Relaxed structures from a DFT study of gaseous InMe3; name: trimethylindium (TMIn)

They can include metastable forms and fragments. An ion may have rearranged or come apart. Learned potentials proposed many of the starting structures.

The neutral form of InMe3 (3 C, 9 H and 1 In atoms, singlet), relaxed in ωB97X-D3(BJ):
13
pbc="F F F"
In -0.024 0.014 -0.008
C -2.096 -0.571 -0.014
H -2.223 -1.496 0.573
H -2.441 -0.785 -1.038
H -2.747 0.201 0.425
C 0.657 1.688 1.165
H -0.172 2.211 1.666
H 1.193 2.41 0.529
H 1.367 1.346 1.937
C 1.416 -1.103 -1.159
H 2.076 -1.672 -0.483
H 0.936 -1.816 -1.847
H 2.058 -0.426 -1.745

The cation of InMe3 (3 C, 9 H and 1 In atoms, charge +1, doublet), relaxed in ωB97X-D3(BJ):
13
pbc="F F F"
In 0.607 0.275 -0.086
C -1.737 -0.778 0.235
H -1.467 -1.35 1.132
H -1.815 -1.317 -0.715
H -2.313 0.144 0.367
C 0.294 1.915 1.168
H -0.048 1.564 2.152
H -0.475 2.567 0.728
H 1.23 2.479 1.283
C 1.337 -1.182 -1.393
H 1.22 -2.176 -0.936
H 0.767 -1.145 -2.333
H 2.4 -0.995 -1.602

The anion of InMe3 (3 C, 9 H and 1 In atoms, charge -1, doublet), relaxed in ωB97X-D3(BJ):
13
pbc="F F F"
In 0.075 -0.483 0.663
C -2.031 -0.476 -0.066
H -2.366 -1.487 -0.357
H -2.112 0.178 -0.956
H -2.727 -0.094 0.701
C 0.657 1.611 1.157
H 0.016 2.036 1.949
H 0.552 2.245 0.256
H 1.706 1.673 1.496
C 1.386 -1.21 -0.986
H 2.45 -1.206 -0.693
H 1.121 -2.237 -1.296
H 1.273 -0.549 -1.867
